Relaxed structures from a DFT study of C on Si's site next to interstitial H in Si (Fd-3m)

They can include metastable forms and reference structures, such as a clean host or a free molecule. Learned potentials proposed many of the starting structures, and made any amorphous part.

A periodic cell (CHSi511, net moment 1 μB), relaxed in r2SCAN:
513
Lattice="21.7769 0 0 0 0 21.7769 0 -21.7769 0" pbc="T T T"
Si 21.773 -21.772 0.003
Si 2.717 -19.051 0.003
Si 13.602 -19.053 0.001
Si 19.046 -19.049 0.01
Si 10.883 -16.333 -0.001
Si 16.326 -16.329 0.006
Si 21.771 -16.323 0.01
Si 8.162 -13.612 -0.002
Si 13.606 -13.609 0.001
Si 19.051 -13.604 0.006
Si -0.002 -10.88 0.002
Si 10.886 -10.888 -0.002
Si 16.331 -10.884 0.001
Si 13.61 -8.164 -0.002
Si 19.055 -8.161 -0.001
Si 16.334 -5.439 -0.002
Si 1.359 -20.414 1.364
Si 6.801 -20.416 1.359
Si 12.24 -20.417 1.356
Si 17.689 -20.414 1.368
Si 4.08 -17.693 1.363
Si 9.522 -17.697 1.357
Si 14.967 -17.694 1.365
Si 20.413 -17.691 1.368
Si 1.359 -14.967 1.368
Si 6.801 -14.976 1.358
Si 12.246 -14.973 1.361
Si 17.692 -14.97 1.367
Si 4.082 -12.253 1.357
Si 9.525 -12.251 1.359
Si 14.97 -12.249 1.361
Si 20.416 -12.245 1.365
Si 1.362 -9.518 1.356
Si 6.805 -9.53 1.355
Si 12.249 -9.528 1.358
Si 17.694 -9.524 1.361
Si 4.082 -6.803 1.356
Si 9.528 -6.807 1.355
Si 14.973 -6.803 1.359
Si 20.419 -6.8 1.357
Si 1.361 -4.079 1.359
Si 6.803 -4.081 1.355
Si 12.252 -4.083 1.355
Si 17.697 -4.079 1.358
Si 4.081 -1.359 1.36
Si 9.524 -1.36 1.356
Si 14.975 -1.36 1.357
Si 20.415 -1.358 1.363
Si 13.616 -21.774 2.716
Si 19.055 -21.775 2.726
Si -0.001 -19.053 2.727
Si 5.442 -19.055 2.723
Si 10.884 -19.055 2.721
Si 16.33 -19.053 2.729
Si 2.72 -16.333 2.726
Si 8.162 -16.336 2.721
Si 13.607 -16.332 2.725
Si 19.053 -16.331 2.73
Si -0.002 -13.608 2.729
Si 5.441 -13.615 2.721
Si 10.886 -13.612 2.722
Si 16.331 -13.609 2.726
Si 2.719 -10.894 2.716
Si 8.165 -10.89 2.719
Si 13.61 -10.888 2.722
Si 19.054 -10.885 2.725
Si 0 -8.162 2.721
Si 5.443 -8.169 2.714
Si 10.889 -8.167 2.719
Si 16.334 -8.164 2.722
Si 2.722 -5.442 2.719
Si 8.167 -5.445 2.713
Si 13.612 -5.443 2.719
Si 19.058 -5.44 2.721
Si 0 -2.72 2.723
Si 5.443 -2.721 2.719
Si 10.891 -2.721 2.714
Si 16.337 -2.719 2.721
Si 2.721 0.001 2.723
Si 8.164 0 2.719
Si 4.082 -20.417 4.085
Si 9.525 -20.417 4.083
Si 14.976 -20.417 4.092
Si 20.417 -20.416 4.09
Si 1.361 -17.695 4.09
Si 6.802 -17.695 4.085
Si 12.248 -17.697 4.084
Si 17.695 -17.696 4.093
Si 4.081 -14.975 4.088
Si 9.526 -14.976 4.082
Si 14.971 -14.973 4.086
Si 20.417 -14.974 4.093
Si 1.362 -12.254 4.092
Si 6.805 -12.255 4.08
Si 12.249 -12.251 4.082
Si 17.694 -12.249 4.086
Si 4.084 -9.537 4.073
Si 9.528 -9.53 4.08
Si 14.973 -9.528 4.082
Si 20.418 -9.526 4.084
Si 1.362 -6.803 4.083
Si 6.808 -6.81 4.074
Si 12.252 -6.807 4.08
Si 17.698 -6.804 4.082
Si 4.084 -4.084 4.081
Si 9.532 -4.086 4.074
Si 14.976 -4.083 4.08
Si 20.417 -4.08 4.085
Si 1.362 -1.36 4.085
Si 6.806 -1.362 4.081
Si 12.259 -1.362 4.073
Si 17.697 -1.36 4.088
Si 8.162 -19.056 5.447
Si 13.611 -19.055 5.448
Si 10.887 -16.336 5.445
Si 16.333 -16.333 5.449
Si 8.165 -13.615 5.443
Si 13.61 -13.612 5.446
Si 19.055 -13.611 5.449
Si 0 -10.888 5.448
Si 5.443 -10.895 5.44
Si 10.889 -10.891 5.443
Si 16.334 -10.888 5.446
Si 2.722 -8.179 5.431
Si 8.167 -8.17 5.44
Si 13.613 -8.167 5.443
Si 19.058 -8.165 5.445
Si 5.448 -5.451 5.434
Si 0.002 -5.44 5.447
Si 10.892 -5.445 5.44
Si 16.337 -5.443 5.443
Si 2.724 -2.723 5.444
Si 8.173 -2.726 5.434
Si 13.617 -2.721 5.441
Si 5.445 -0.002 5.444
Si 10.901 0 5.431
Si 16.346 -21.774 5.459
Si 2.722 -19.058 5.45
Si 19.06 -19.056 5.456
Si 0.002 -16.338 5.456
Si 5.441 -16.337 5.45
Si 2.72 -13.624 5.458
Si 19.059 -2.718 5.45
Si 0.003 0 5.45
Si 1.364 -20.419 6.815
Si 6.803 -20.42 6.809
Si 12.249 -20.417 6.807
Si 17.717 -20.42 6.831
Si 4.082 -17.701 6.816
Si 9.525 -17.696 6.807
Si 14.974 -17.697 6.81
Si 20.423 -17.701 6.822
Si 1.365 -14.995 6.831
Si 6.803 -14.975 6.808
Si 12.25 -14.976 6.806
Si 17.695 -14.974 6.811
Si 4.082 -12.254 6.807
Si 9.528 -12.255 6.803
Si 14.973 -12.251 6.807
Si 20.419 -12.253 6.81
Si 1.362 -9.527 6.807
Si 6.808 -9.536 6.8
Si 12.252 -9.53 6.803
Si 17.698 -9.528 6.806
Si 4.09 -6.827 6.783
Si 9.532 -6.81 6.8
Si 14.977 -6.807 6.803
Si 20.418 -6.803 6.807
Si 1.365 -4.081 6.809
Si 6.813 -4.091 6.792
Si 12.258 -4.086 6.8
Si 17.697 -4.081 6.808
Si 4.086 -1.364 6.805
Si 9.548 -1.368 6.784
Si 14.976 -1.36 6.807
Si 20.423 -1.36 6.816
Si 2.727 -5.474 8.136
Si 8.195 -0.005 8.136
Si 19.093 -21.774 8.206
Si 0.009 -19.064 8.189
Si 5.438 -19.063 8.179
Si 10.885 -19.056 8.17
Si 16.339 -19.057 8.173
Si 2.719 -16.37 8.206
Si 8.163 -16.337 8.169
Si 13.611 -16.336 8.17
Si 19.057 -16.335 8.172
Si 0.002 -13.617 8.173
Si 5.44 -13.616 8.169
Si 10.888 -13.615 8.167
Si 16.334 -13.612 8.17
Si 2.722 -10.891 8.167
Si 8.167 -10.897 8.165
Si 13.612 -10.89 8.167
Si 19.058 -10.889 8.17
Si 0.002 -8.163 8.17
Si 5.448 -8.176 8.159
Si 10.892 -8.17 8.164
Si 16.337 -8.166 8.167
Si 8.171 -5.449 8.16
Si 13.619 -5.445 8.165
Si 19.059 -5.441 8.169
Si 0.008 -2.715 8.179
Si 5.454 -2.731 8.151
Si 10.898 -2.726 8.159
Si 16.339 -2.718 8.169
Si 2.727 -0.005 8.173
Si 13.613 0 8.167
Si 4.074 -20.424 9.547
Si 9.522 -20.42 9.529
Si 14.973 -20.416 9.531
Si 6.8 -17.697 9.532
Si 12.246 -17.695 9.53
Si 17.702 -17.7 9.535
Si 4.079 -14.978 9.534
Si 9.524 -14.975 9.529
Si 14.974 -14.976 9.531
Si 20.421 -14.98 9.535
Si 1.361 -12.251 9.531
Si 6.803 -12.255 9.529
Si 12.252 -12.255 9.527
Si 17.698 -12.252 9.531
Si 4.084 -9.529 9.526
Si 9.532 -9.536 9.524
Si 14.976 -9.53 9.527
Si 20.417 -9.524 9.53
Si 1.365 -6.8 9.529
Si 6.813 -6.818 9.519
Si 12.258 -6.81 9.524
Si 17.697 -6.802 9.529
Si 4.099 -4.126 9.484
Si 9.539 -4.091 9.519
Si 14.977 -4.081 9.529
Si 20.419 -4.079 9.531
Si 1.369 -1.353 9.547
Si 6.847 -1.377 9.484
Si 12.251 -1.362 9.526
Si 17.7 -1.357 9.534
Si 20.475 -20.425 9.592
Si 1.37 -17.753 9.592
Si 2.726 -2.782 10.828
Si 5.503 -0.004 10.828
Si 16.335 -21.774 10.893
Si 8.153 -19.063 10.894
Si 13.609 -19.055 10.89
Si 19.065 -19.059 10.9
Si 0.004 -16.343 10.9
Si 5.439 -16.337 10.893
Si 10.881 -16.337 10.891
Si 16.337 -16.336 10.893
Si 2.719 -13.613 10.893
Si 8.162 -13.616 10.892
Si 13.611 -13.615 10.891
Si 19.059 -13.615 10.893
Si 0 -10.887 10.89
Si 5.443 -10.891 10.888
Si 10.891 -10.895 10.889
Si 16.337 -10.889 10.891
Si 2.724 -8.166 10.887
Si 8.173 -8.176 10.884
Si 13.617 -8.169 10.889
Si 19.059 -8.159 10.891
Si 5.454 -5.459 10.878
Si 10.898 -5.451 10.884
Si 0.008 -5.431 10.894
Si 16.339 -5.44 10.892
Si 8.181 -2.731 10.878
Si 13.613 -2.721 10.888
Si 19.059 -2.717 10.893
Si 10.888 -0.002 10.887
Si 0.083 -21.772 10.998
Si 2.716 -19.137 10.997
Si 4.332 -1.612 12
Si 12.246 -20.417 12.25
Si 9.516 -17.701 12.25
Si 9.524 -12.254 12.25
Si 1.362 -9.525 12.249
Si 6.806 -9.529 12.248
Si 12.259 -9.537 12.248
Si 4.086 -6.805 12.246
Si 9.549 -6.827 12.242
Si 14.976 -6.803 12.25
Si 20.423 -6.794 12.25
Si 6.848 -4.126 12.233
Si 12.251 -4.084 12.248
Si 9.527 -1.364 12.246
Si 6.784 -20.424 12.258
Si 17.693 -20.413 12.257
Si 4.076 -17.695 12.256
Si 14.969 -17.693 12.252
Si 20.421 -17.699 12.261
Si 1.358 -14.972 12.257
Si 6.798 -14.978 12.253
Si 12.244 -14.975 12.25
Si 17.697 -14.975 12.255
Si 14.975 -12.253 12.25
Si 4.081 -12.25 12.251
Si 20.415 -12.247 12.252
Si 17.696 -9.522 12.25
Si 1.369 -4.063 12.257
Si 17.7 -4.076 12.253
Si 14.972 -1.359 12.251
Si 20.417 -1.354 12.256
Si 1.449 -20.504 12.523
H 3.115 -0.392 13.217
Si 19.056 -21.767 13.62
Si 5.334 -19.137 13.615
Si 10.882 -19.058 13.61
Si 16.329 -19.051 13.614
Si 8.125 -16.37 13.612
Si 2.712 -16.334 13.62
Si 13.606 -16.333 13.612
Si 19.056 -16.334 13.62
Si 5.439 -13.613 13.612
Si 10.873 -13.624 13.612
Si 16.334 -13.612 13.613
Si 21.773 -13.607 13.614
Si 2.721 -10.886 13.611
Si 8.165 -10.891 13.61
Si 13.616 -10.894 13.612
Si 19.055 -10.884 13.612
Si 0.003 -8.16 13.61
Si 5.445 -8.166 13.608
Si 10.901 -8.179 13.61
Si 16.346 -8.151 13.612
Si 8.196 -5.473 13.605
Si 2.727 -5.437 13.605
Si 13.613 -5.442 13.61
Si 19.093 -5.403 13.612
Si 5.504 -2.782 13.606
Si 10.888 -2.723 13.608
Si 16.335 -2.717 13.612
Si 0.083 -2.612 13.615
Si 8.159 -0.005 13.605
Si 13.609 0.001 13.611
Si 21.767 -19.045 13.652
C 2.467 -21.521 13.864
Si 3.808 -20.503 14.883
Si 1.449 -1.087 14.882
Si 9.517 -20.419 14.968
Si 14.967 -20.414 14.973
Si 20.385 -20.389 14.998
Si 6.74 -17.753 14.962
Si 1.334 -17.664 14.998
Si 12.242 -17.695 14.971
Si 17.68 -17.683 14.978
Si 4.075 -14.972 14.974
Si 9.501 -14.995 14.967
Si 14.964 -14.967 14.973
Si 20.404 -14.958 14.978
Si 6.801 -12.251 14.971
Si 12.24 -12.254 14.97
Si 1.359 -12.246 14.973
Si 17.689 -12.242 14.973
Si 4.082 -9.525 14.97
Si 9.524 -9.527 14.97
Si 14.976 -9.518 14.97
Si 20.417 -9.52 14.971
Si 1.364 -6.795 14.968
Si 6.803 -6.8 14.967
Si 12.248 -6.803 14.97
Si 17.717 -6.779 14.967
Si 4.074 -4.063 14.963
Si 9.522 -4.081 14.967
Si 14.973 -4.079 14.971
Si 20.475 -4.018 14.961
Si 6.784 -1.353 14.963
Si 12.246 -1.36 14.97
Si 17.693 -1.353 14.974
Si 5.334 -21.771 16.249
Si 2.717 -2.612 16.249
Si 16.329 -21.772 16.335
Si 21.767 -21.735 16.341
Si 8.143 -19.064 16.323
Si 13.605 -19.053 16.333
Si 2.68 -19.045 16.342
Si 5.432 -16.343 16.328
Si 10.876 -16.338 16.33
Si 16.322 -16.324 16.338
Si 2.717 -13.607 16.335
Si 8.159 -13.616 16.33
Si 13.602 -13.608 16.334
Si 19.046 -13.599 16.338
Si -0.001 -10.883 16.333
Si 5.442 -10.887 16.332
Si 10.884 -10.888 16.331
Si 16.33 -10.88 16.334
Si 2.722 -8.16 16.329
Si 8.162 -8.163 16.33
Si 13.611 -8.162 16.331
Si 19.06 -8.154 16.33
Si 0.009 -5.421 16.323
Si 5.437 -5.431 16.324
Si 10.885 -5.44 16.33
Si 16.339 -5.437 16.33
Si 8.153 -2.715 16.324
Si 13.609 -2.72 16.332
Si 19.065 -2.71 16.328
Si 10.882 0 16.329
Si 19.029 -19.035 16.352
Si 21.757 -16.306 16.352
Si 6.74 -20.425 17.634
Si 1.37 -4.018 17.634
Si 1.334 -20.389 17.723
Si 12.242 -20.416 17.691
Si 17.68 -20.409 17.704
Si 4.071 -17.699 17.688
Si 9.51 -17.701 17.686
Si 14.963 -17.691 17.696
Si 20.402 -17.68 17.707
Si 1.354 -14.958 17.704
Si 6.797 -14.98 17.687
Si 12.239 -14.973 17.691
Si 17.685 -14.964 17.698
Si 9.522 -12.253 17.69
Si 4.08 -12.247 17.694
Si 14.967 -12.245 17.693
Si 20.413 -12.242 17.696
Si 1.361 -9.52 17.691
Si 6.802 -9.524 17.692
Si 12.248 -9.526 17.69
Si 17.695 -9.517 17.691
Si 4.082 -6.794 17.686
Si 9.525 -6.803 17.691
Si 14.974 -6.8 17.69
Si 20.423 -6.788 17.686
Si 6.8 -4.078 17.69
Si 12.246 -4.08 17.692
Si 17.702 -4.075 17.687
Si 4.076 -1.354 17.692
Si 9.516 -1.36 17.686
Si 14.969 -1.358 17.694
Si 20.421 -1.349 17.688
Si 8.125 -21.774 19.016
Si 5.432 -19.059 19.043
Si 10.876 -19.056 19.048
Si 0.001 -8.154 19.048
Si 5.44 -8.159 19.05
Si 2.719 -5.403 19.016
Si 8.163 -5.441 19.05
Si 0.004 -2.71 19.043
Si 5.439 -2.717 19.049
Si 10.881 -2.718 19.05
Si 2.712 -21.767 19.052
Si 13.606 -21.775 19.054
Si 19.056 -21.767 19.052
Si 16.322 -19.049 19.063
Si 21.757 -19.035 19.08
Si 2.712 -16.334 19.052
Si 8.159 -16.335 19.051
Si 13.601 -16.331 19.055
Si 19.043 -16.321 19.065
Si 5.439 -13.615 19.05
Si 10.883 -13.611 19.054
Si 16.326 -13.604 19.058
Si 21.771 -13.599 19.063
Si 2.72 -10.884 19.054
Si 8.162 -10.889 19.051
Si 13.607 -10.885 19.055
Si 19.053 -10.879 19.055
Si 10.887 -8.165 19.051
Si 16.333 -8.161 19.054
Si 13.611 -5.44 19.051
Si 19.057 -5.437 19.051
Si 16.337 -2.717 19.05
Si 4.075 -20.413 20.415
Si 9.5 -20.42 20.392
Si 14.964 -20.414 20.42
Si 20.405 -20.409 20.428
Si 1.354 -17.683 20.428
Si 6.797 -17.699 20.407
Si 12.239 -17.696 20.413
Si 17.685 -17.689 20.423
Si 4.077 -14.975 20.412
Si 9.521 -14.974 20.413
Si 14.965 -14.97 20.417
Si 20.411 -14.964 20.423
Si 6.801 -12.252 20.411
Si 1.359 -12.242 20.42
Si 12.246 -12.249 20.414
Si 17.692 -12.243 20.417
Si 4.081 -9.522 20.412
Si 9.525 -9.528 20.411
Si 14.971 -9.524 20.414
Si 20.417 -9.517 20.413
Si 1.365 -6.779 20.392
Si 6.803 -6.802 20.412
Si 12.25 -6.804 20.411
Si 17.695 -6.799 20.413
Si 4.079 -4.076 20.409
Si 9.524 -4.081 20.412
Si 14.974 -4.079 20.411
Si 20.421 -4.075 20.407
Si 1.358 -1.353 20.415
Si 6.798 -1.357 20.409
Si 12.244 -1.36 20.412
Si 17.697 -1.355 20.412
Si 5.439 -21.774 21.774
Si 10.873 -21.774 21.762
Si 16.334 -21.773 21.774
Si 8.159 -19.057 21.77
Si 5.439 -16.336 21.772
Si 2.718 -13.612 21.774
Si 5.441 -10.889 21.772
Si 2.72 -8.151 21.762
Si 8.165 -8.166 21.771
Si 0.002 -5.437 21.77
Si 5.44 -5.44 21.77
Si 10.888 -5.443 21.771
Si 2.719 -2.717 21.774
Si 8.162 -2.718 21.77
Si 13.611 -2.719 21.772
Si 19.059 -2.717 21.772
